Relaxed structures from a DFT study of In on Si's site at the perfect 60° dislocation in Si (Fd-3m)

They can include metastable forms and reference structures, such as a clean host or a free molecule. Learned potentials proposed many of the starting structures, and made any amorphous part.

The defect in the dipole's cell (InSi575, charge -1), relaxed in r2SCAN:
576
Lattice="18.2425 -18.9558 -1.0481 21.6862 18.9558 0.6063 0 0 15.3992" pbc="T T T"
Si 23.826 -0.403 -0.184
Si 25.967 0.443 -0.194
Si 17.622 -2.762 -0.063
Si 19.82 -16.204 0.009
Si 22.104 -15.407 0.021
Si 20.045 -6.722 0.049
Si 22.255 -5.927 0.047
Si 15.474 -3.597 0.006
Si 22.095 -3.561 -0.037
Si 24.299 -2.743 -0.019
Si 15.499 -15.411 0.067
Si 15.645 -13.066 0.135
Si 22.267 -13.04 0.07
Si 24.54 -12.28 0.11
Si 17.848 -12.242 0.088
Si 17.89 -9.886 0.105
Si 24.581 -9.891 0.106
Si 20.1 -9.084 0.08
Si 13.497 -6.832 0.144
Si 26.82 -6.681 0.118
Si 15.638 -5.95 0.086
Si 28.912 -3.352 0.107
Si 11.297 -3.178 0.142
Si 13.537 -9.149 0.174
Si 26.832 -9.094 0.165
Si 29.047 -5.775 0.176
Si 11.338 -9.88 0.342
Si 10.893 -0.93 0.33
In 31.435 -2.635 0.356
Si 9.125 -6.14 0.481
Si 38.794 -0.426 0.512
Si 32.304 -0.19 0.477
Si 34.551 0.45 0.522
Si 6.91 -6.781 0.604
Si 9.143 -3.855 0.586
Si 34.977 2.767 0.734
Si 4.99 -2.745 0.755
Si 30.795 3.846 0.896
Si 33.022 6.771 0.881
Si 5.435 -0.41 0.968
Si 7.71 0.311 1.037
Si 1.143 0.41 0.973
Si 30.806 6.131 1.001
Si 8.401 2.62 1.132
Si 28.594 9.87 1.142
Si 29.07 0.896 1.153
Si 28.645 3.145 1.335
Si 10.843 3.291 1.34
Si 10.842 5.745 1.294
Si 26.439 6.815 1.337
Si 13.087 9.065 1.312
Si 26.397 9.134 1.308
Si 24.3 13.067 1.349
Si 17.678 5.908 1.432
Si 24.297 5.933 1.396
Si 13.095 6.638 1.358
Si 19.889 6.707 1.431
Si 19.835 9.071 1.4
Si 15.344 9.868 1.373
Si 22.046 9.876 1.376
Si 22.094 12.237 1.395
Si 15.383 12.265 1.37
Si 17.66 13.022 1.412
Si 24.459 15.419 1.417
Si 15.623 2.725 1.494
Si 22.312 2.745 1.542
Si 17.833 3.544 1.514
Si 24.462 3.58 1.475
Si 17.823 15.392 1.462
Si 20.112 16.186 1.474
Si 13.975 -0.457 1.673
Si 20.539 -0.415 1.725
Si 16.114 0.388 1.662
Si 22.717 0.403 1.733
Si 27.19 -0.301 1.751
Si 18.758 -15.4 1.947
Si 18.749 -3.568 1.879
Si 14.374 -2.807 1.925
Si 20.932 -2.763 1.868
Si 16.523 -16.237 1.97
Si 18.928 -13.04 2.002
Si 21.165 -12.24 1.997
Si 21.215 -9.873 2.006
Si 16.793 -9.096 2.036
Si 23.451 -9.085 2.021
Si 16.734 -6.743 2.011
Si 23.412 -6.706 1.985
Si 18.918 -5.929 1.966
Si 25.643 -5.889 2.02
Si 12.362 -3.906 2.045
Si 25.497 -3.502 1.96
Si 27.719 -2.631 2
Si 14.576 -12.257 2.069
Si 14.61 -9.921 2.096
Si 27.973 -9.922 2.109
Si 30.227 -6.608 2.126
Si 12.433 -6.188 2.122
Si 10.234 -9.161 2.306
Si 32.535 -5.897 2.273
Si 31.196 0.761 2.283
Si 10.227 -6.861 2.366
Si 32.706 -3.539 2.386
Si 35.006 -2.77 2.372
Si 35.509 -0.43 2.44
Si 8.124 -2.949 2.546
Si 37.775 0.379 2.46
Si 5.862 -5.961 2.552
Si 5.938 -3.635 2.647
Si 33.955 3.624 2.676
Si 10.846 -0.897 2.774
Si 31.741 2.975 2.788
Si 34.056 5.951 2.778
Si 2.19 -0.398 2.897
Si 4.478 0.406 2.936
Si 8.568 -0.668 2.957
Si 4.953 2.742 2.994
Si 29.715 6.832 2.978
Si 29.695 9.134 3.037
Si 7.299 3.464 3.059
Si 7.419 5.855 3.092
Si 27.552 6.043 3.242
Si 9.708 6.599 3.196
Si 11.962 9.911 3.217
Si 25.307 9.935 3.226
Si 12.15 2.626 3.321
Si 14.287 5.877 3.304
Si 16.523 6.689 3.343
Si 23.192 6.725 3.319
Si 16.481 9.068 3.307
Si 23.136 9.08 3.294
Si 18.72 9.858 3.325
Si 18.77 12.228 3.334
Si 25.343 12.261 3.259
Si 21.012 13.028 3.33
Si 25.562 2.792 3.417
Si 14.397 3.495 3.382
Si 21.177 3.556 3.446
Si 27.651 3.716 3.367
Si 21.008 5.914 3.362
Si 21.19 15.39 3.388
Si 23.434 16.219 3.371
Si 12.689 0.307 3.501
Si 18.995 2.745 3.46
Si 17.221 -0.424 3.629
Si 19.385 0.398 3.621
Si 23.926 -0.393 3.682
Si 26.097 0.483 3.678
Si 22.087 -3.557 3.821
Si 17.63 -2.767 3.795
Si 24.293 -2.744 3.847
Si 19.824 -16.197 3.861
Si 15.466 -15.431 3.902
Si 22.105 -15.395 3.871
Si 22.271 -13.029 3.919
Si 17.838 -12.252 3.936
Si 20.097 -9.087 3.929
Si 20.044 -6.722 3.896
Si 15.637 -5.955 3.941
Si 22.255 -5.925 3.896
Si 15.484 -3.601 3.851
Si 11.22 -2.997 3.854
Si 15.629 -13.077 3.973
Si 24.544 -12.267 3.957
Si 17.885 -9.892 3.954
Si 24.591 -9.875 3.954
Si 26.847 -9.075 4.013
Si 13.51 -6.87 4.049
Si 26.836 -6.65 3.966
Si 29.088 -5.762 4.026
Si 29.082 -3.314 3.964
Si 13.541 -9.179 4.054
Si 11.336 -9.899 4.199
Si 31.529 -2.651 4.213
Si 32.072 -0.305 4.202
Si 9.134 -6.095 4.318
Si 34.411 0.41 4.327
Si 6.92 -6.754 4.444
Si 9.136 -3.796 4.41
Si 38.814 -0.43 4.37
Si 5.016 -2.745 4.62
Si 34.924 2.737 4.564
Si 33.014 6.75 4.74
Si 1.139 0.418 4.82
Si 30.797 3.814 4.789
Si 5.537 -0.421 4.858
Si 30.796 6.106 4.875
Si 7.881 0.29 4.975
Si 8.434 2.626 4.992
Si 28.597 9.894 4.985
Si 10.848 5.747 5.149
Si 26.426 6.855 5.131
Si 26.393 9.166 5.127
Si 10.857 3.298 5.199
Si 24.298 5.94 5.239
Si 13.098 6.636 5.209
Si 13.089 9.06 5.163
Si 15.353 9.837 5.238
Si 22.048 9.876 5.227
Si 15.398 12.219 5.234
Si 22.097 12.237 5.246
Si 24.307 13.063 5.21
Si 15.612 2.725 5.341
Si 28.719 2.986 5.327
Si 24.451 3.585 5.328
Si 17.675 5.904 5.283
Si 19.888 6.704 5.284
Si 19.836 9.069 5.251
Si 17.667 13.012 5.265
Si 17.863 15.382 5.322
Si 24.474 15.418 5.28
Si 20.136 16.182 5.334
Si 22.303 2.751 5.385
Si 17.829 3.537 5.364
Si 13.842 -0.502 5.496
Si 16.009 0.377 5.496
Si 22.715 0.408 5.549
Si 20.551 -0.416 5.556
Si 18.749 -3.573 5.735
Si 20.929 -2.764 5.722
Si 27.252 -0.321 5.676
Si 16.506 -16.233 5.812
Si 18.749 -15.403 5.795
Si 21.163 -12.241 5.847
Si 23.413 -6.705 5.834
Si 18.924 -5.931 5.818
Si 12.289 -3.737 5.808
Si 25.537 -3.507 5.792
Si 14.374 -2.81 5.762
Si 27.79 -2.643 5.846
Si 18.923 -13.042 5.852
Si 14.591 -12.275 5.924
Si 21.214 -9.873 5.855
Si 16.797 -9.096 5.887
Si 23.453 -9.086 5.871
Si 16.741 -6.742 5.862
Si 12.384 -6.061 5.938
Si 25.648 -5.891 5.871
Si 14.626 -9.95 5.956
Si 27.975 -9.915 5.958
Si 30.23 -6.611 5.979
Si 10.236 -9.141 6.147
Si 32.522 -5.871 6.087
Si 32.638 -3.474 6.14
Si 10.218 -6.839 6.206
Si 34.992 -2.758 6.189
Si 35.466 -0.419 6.25
Si 31.38 0.655 6.22
Si 37.754 0.384 6.288
Si 5.88 -5.954 6.405
Si 8.188 -2.948 6.418
Si 29.099 0.883 6.404
Si 5.985 -3.625 6.509
Si 33.999 3.625 6.536
Si 31.812 2.94 6.637
Si 34.071 5.951 6.632
Si 2.175 -0.394 6.73
Si 4.442 0.418 6.747
Si 4.954 2.749 6.836
Si 29.702 6.863 6.824
Si 8.771 -0.725 6.915
Si 7.301 3.481 6.9
Si 7.419 5.867 6.937
Si 29.695 9.16 6.882
Si 9.709 6.607 7.044
Si 27.573 3.891 7.136
Si 27.5 6.174 7.06
Si 23.142 9.082 7.144
Si 11.965 9.908 7.068
Si 25.326 9.91 7.085
Si 25.362 12.247 7.114
Si 12.153 2.593 7.179
Si 14.394 3.482 7.236
Si 14.284 5.867 7.157
Si 21.016 5.912 7.212
Si 16.523 6.673 7.2
Si 23.201 6.728 7.168
Si 16.486 9.048 7.166
Si 18.72 9.852 7.177
Si 18.772 12.221 7.186
Si 21.011 13.023 7.182
Si 21.197 15.384 7.244
Si 23.429 16.223 7.218
Si 18.998 2.743 7.309
Si 25.562 2.791 7.255
Si 21.182 3.552 7.3
Si 17.219 -0.419 7.444
Si 12.753 0.28 7.425
Si 23.824 -0.403 7.515
Si 19.396 0.397 7.451
Si 25.966 0.44 7.505
Si 17.615 -2.762 7.637
Si 19.823 -16.201 7.708
Si 22.108 -15.402 7.721
Si 20.044 -6.723 7.748
Si 22.256 -5.927 7.746
Si 15.469 -3.598 7.705
Si 22.101 -3.561 7.663
Si 24.311 -2.741 7.681
Si 15.479 -15.433 7.766
Si 15.633 -13.082 7.834
Si 22.273 -13.034 7.77
Si 17.839 -12.251 7.787
Si 24.547 -12.27 7.81
Si 17.887 -9.892 7.805
Si 24.593 -9.875 7.806
Si 20.097 -9.087 7.78
Si 13.495 -6.832 7.844
Si 26.842 -6.647 7.818
Si 15.636 -5.95 7.785
Si 29.095 -3.304 7.834
Si 11.297 -3.177 7.841
Si 13.536 -9.15 7.874
Si 26.85 -9.073 7.865
Si 29.097 -5.758 7.882
Si 11.337 -9.879 8.042
Si 31.542 -2.635 8.049
Si 10.893 -0.93 8.03
Si 32.228 -0.321 8.149
Si 9.125 -6.138 8.181
Si 38.799 -0.426 8.212
Si 34.505 0.396 8.218
Si 6.908 -6.774 8.303
Si 9.143 -3.854 8.286
Si 34.946 2.733 8.43
Si 4.999 -2.745 8.454
Si 30.794 3.845 8.596
Si 33.022 6.772 8.58
Si 5.439 -0.409 8.667
Si 7.713 0.312 8.737
Si 1.149 0.411 8.673
Si 30.806 6.132 8.702
Si 8.403 2.621 8.832
Si 28.59 9.879 8.841
Si 29.051 0.914 8.853
Si 28.64 3.162 9.04
Si 10.844 3.291 9.04
Si 10.842 5.744 8.994
Si 26.436 6.818 9.038
Si 13.088 9.06 9.012
Si 26.395 9.137 9.008
Si 24.305 13.066 9.048
Si 17.683 5.897 9.132
Si 24.295 5.934 9.095
Si 13.096 6.634 9.058
Si 19.891 6.703 9.131
Si 19.839 9.067 9.1
Si 15.347 9.856 9.072
Si 22.05 9.873 9.076
Si 22.099 12.233 9.094
Si 15.389 12.253 9.069
Si 17.665 13.019 9.112
Si 24.47 15.417 9.117
Si 15.623 2.723 9.194
Si 22.311 2.745 9.241
Si 17.835 3.535 9.214
Si 24.46 3.581 9.175
Si 17.836 15.389 9.162
Si 20.124 16.186 9.175
Si 13.975 -0.457 9.373
Si 20.538 -0.415 9.423
Si 16.113 0.387 9.361
Si 22.716 0.403 9.432
Si 27.187 -0.295 9.454
Si 18.756 -15.4 9.645
Si 18.745 -3.57 9.574
Si 25.539 -3.497 9.639
Si 14.371 -2.808 9.626
Si 20.926 -2.764 9.56
Si 16.52 -16.238 9.669
Si 18.927 -13.04 9.701
Si 21.166 -12.239 9.695
Si 21.217 -9.871 9.704
Si 16.791 -9.099 9.735
Si 23.455 -9.081 9.72
Si 16.732 -6.745 9.71
Si 23.417 -6.701 9.682
Si 18.916 -5.93 9.664
Si 25.651 -5.883 9.719
Si 12.36 -3.906 9.746
Si 27.786 -2.612 9.699
Si 14.573 -12.262 9.767
Si 14.608 -9.925 9.794
Si 27.974 -9.92 9.809
Si 30.229 -6.619 9.833
Si 12.432 -6.188 9.822
Si 32.522 -5.882 9.942
Si 10.232 -9.159 10.005
Si 32.636 -3.49 9.964
Si 34.992 -2.764 10.048
Si 31.173 0.713 9.978
Si 10.227 -6.86 10.066
Si 35.503 -0.431 10.139
Si 8.126 -2.949 10.248
Si 37.772 0.379 10.155
Si 5.862 -5.959 10.253
Si 5.94 -3.633 10.35
Si 33.954 3.616 10.373
Si 10.847 -0.897 10.475
Si 31.749 2.943 10.464
Si 34.052 5.946 10.475
Si 2.195 -0.398 10.596
Si 4.481 0.406 10.635
Si 8.569 -0.668 10.658
Si 4.955 2.743 10.693
Si 29.709 6.842 10.671
Si 29.691 9.142 10.733
Si 7.3 3.466 10.758
Si 7.42 5.857 10.791
Si 27.549 6.047 10.942
Si 9.709 6.599 10.895
Si 11.963 9.903 10.918
Si 25.308 9.935 10.928
Si 12.15 2.624 11.021
Si 14.287 5.874 11.004
Si 16.526 6.679 11.039
Si 23.192 6.725 11.019
Si 16.488 9.054 11
Si 23.137 9.079 10.995
Si 18.723 9.854 11.023
Si 18.775 12.224 11.033
Si 25.344 12.261 10.96
Si 21.016 13.026 11.028
Si 25.561 2.794 11.116
Si 14.397 3.493 11.083
Si 21.177 3.554 11.147
Si 27.649 3.721 11.074
Si 21.009 5.913 11.063
Si 21.206 15.387 11.082
Si 23.445 16.218 11.067
Si 12.69 0.306 11.201
Si 18.995 2.742 11.162
Si 17.221 -0.424 11.328
Si 19.386 0.396 11.322
Si 23.925 -0.391 11.379
Si 26.096 0.485 11.385
Si 15.484 -3.602 11.55
Si 22.087 -3.557 11.502
Si 17.63 -2.768 11.492
Si 24.294 -2.744 11.52
Si 19.823 -16.197 11.558
Si 15.465 -15.432 11.602
Si 22.104 -15.395 11.569
Si 22.271 -13.03 11.618
Si 17.837 -12.253 11.634
Si 20.096 -9.087 11.627
Si 20.043 -6.722 11.593
Si 15.637 -5.956 11.64
Si 22.255 -5.925 11.592
Si 11.22 -2.997 11.556
Si 15.628 -13.077 11.672
Si 24.544 -12.267 11.656
Si 17.885 -9.892 11.653
Si 24.591 -9.875 11.654
Si 26.846 -9.076 11.713
Si 13.509 -6.871 11.748
Si 26.835 -6.651 11.667
Si 29.087 -5.763 11.728
Si 29.077 -3.313 11.683
Si 13.54 -9.181 11.752
Si 11.334 -9.902 11.896
Si 31.526 -2.65 11.864
Si 32.065 -0.304 11.923
Si 9.134 -6.095 12.019
Si 34.408 0.409 12.029
Si 6.92 -6.753 12.146
Si 9.136 -3.796 12.112
Si 38.813 -0.432 12.064
Si 5.016 -2.746 12.322
Si 34.923 2.736 12.263
Si 33.011 6.747 12.437
Si 1.138 0.417 12.515
Si 30.791 3.81 12.46
Si 5.537 -0.422 12.558
Si 30.791 6.103 12.556
Si 7.88 0.29 12.675
Si 8.434 2.626 12.692
Si 28.597 9.895 12.685
Si 10.848 5.747 12.848
Si 26.426 6.855 12.833
Si 26.393 9.166 12.829
Si 10.857 3.298 12.898
Si 24.298 5.94 12.94
Si 13.098 6.635 12.909
Si 13.088 9.059 12.863
Si 15.352 9.838 12.911
Si 22.048 9.876 12.927
Si 15.398 12.22 12.911
Si 22.097 12.237 12.947
Si 24.307 13.063 12.91
Si 15.613 2.724 13.042
Si 28.721 2.973 13.025
Si 24.451 3.585 13.029
Si 17.675 5.904 12.984
Si 19.888 6.704 12.984
Si 19.836 9.069 12.952
Si 17.666 13.012 12.959
Si 17.861 15.382 13.004
Si 24.475 15.418 12.982
Si 20.136 16.181 13.012
Si 22.304 2.751 13.084
Si 17.829 3.537 13.065
Si 13.844 -0.502 13.196
Si 16.01 0.376 13.196
Si 22.715 0.408 13.249
Si 20.552 -0.416 13.256
Si 18.755 -3.572 13.431
Si 20.936 -2.764 13.414
Si 27.251 -0.325 13.378
Si 16.507 -16.234 13.511
Si 18.749 -15.404 13.493
Si 21.162 -12.244 13.546
Si 23.406 -6.711 13.531
Si 18.926 -5.93 13.516
Si 12.29 -3.738 13.509
Si 25.49 -3.516 13.468
Si 14.376 -2.811 13.463
Si 27.713 -2.66 13.53
Si 18.923 -13.043 13.55
Si 14.593 -12.271 13.623
Si 21.211 -9.876 13.554
Si 16.798 -9.094 13.586
Si 23.448 -9.091 13.57
Si 16.743 -6.74 13.561
Si 12.384 -6.063 13.638
Si 25.637 -5.899 13.57
Si 14.627 -9.947 13.654
Si 27.974 -9.917 13.659
Si 30.227 -6.605 13.683
Si 32.697 -3.524 13.72
Si 10.237 -9.143 13.845
Si 32.534 -5.885 13.758
Si 10.219 -6.841 13.905
Si 35.001 -2.766 13.865
Si 31.399 0.695 13.935
Si 35.467 -0.421 13.951
Si 37.753 0.381 13.982
Si 5.88 -5.956 14.108
Si 8.186 -2.949 14.12
Si 29.113 0.868 14.107
Si 5.982 -3.626 14.212
Si 34.004 3.631 14.237
Si 31.809 2.973 14.315
Si 34.073 5.956 14.329
Si 2.17 -0.394 14.428
Si 4.439 0.417 14.446
Si 4.951 2.748 14.535
Si 29.704 6.855 14.517
Si 8.77 -0.725 14.615
Si 7.299 3.479 14.599
Si 7.418 5.865 14.636
Si 29.697 9.153 14.577
Si 9.708 6.606 14.743
Si 27.578 3.884 14.834
Si 27.503 6.168 14.76
Si 23.141 9.082 14.845
Si 11.962 9.914 14.767
Si 25.325 9.91 14.787
Si 25.361 12.247 14.815
Si 12.153 2.594 14.879
Si 14.394 3.484 14.936
Si 14.283 5.87 14.857
Si 21.016 5.912 14.913
Si 16.519 6.685 14.895
Si 23.201 6.728 14.87
Si 16.479 9.064 14.858
Si 18.717 9.856 14.875
Si 18.767 12.225 14.886
Si 21.007 13.025 14.88
Si 21.183 15.386 14.938
Si 23.419 16.224 14.914
Si 18.999 2.744 15.011
Si 25.563 2.791 14.954
Si 21.183 3.552 15
Si 17.22 -0.419 15.144
Si 12.753 0.28 15.124
Si 19.398 0.397 15.152
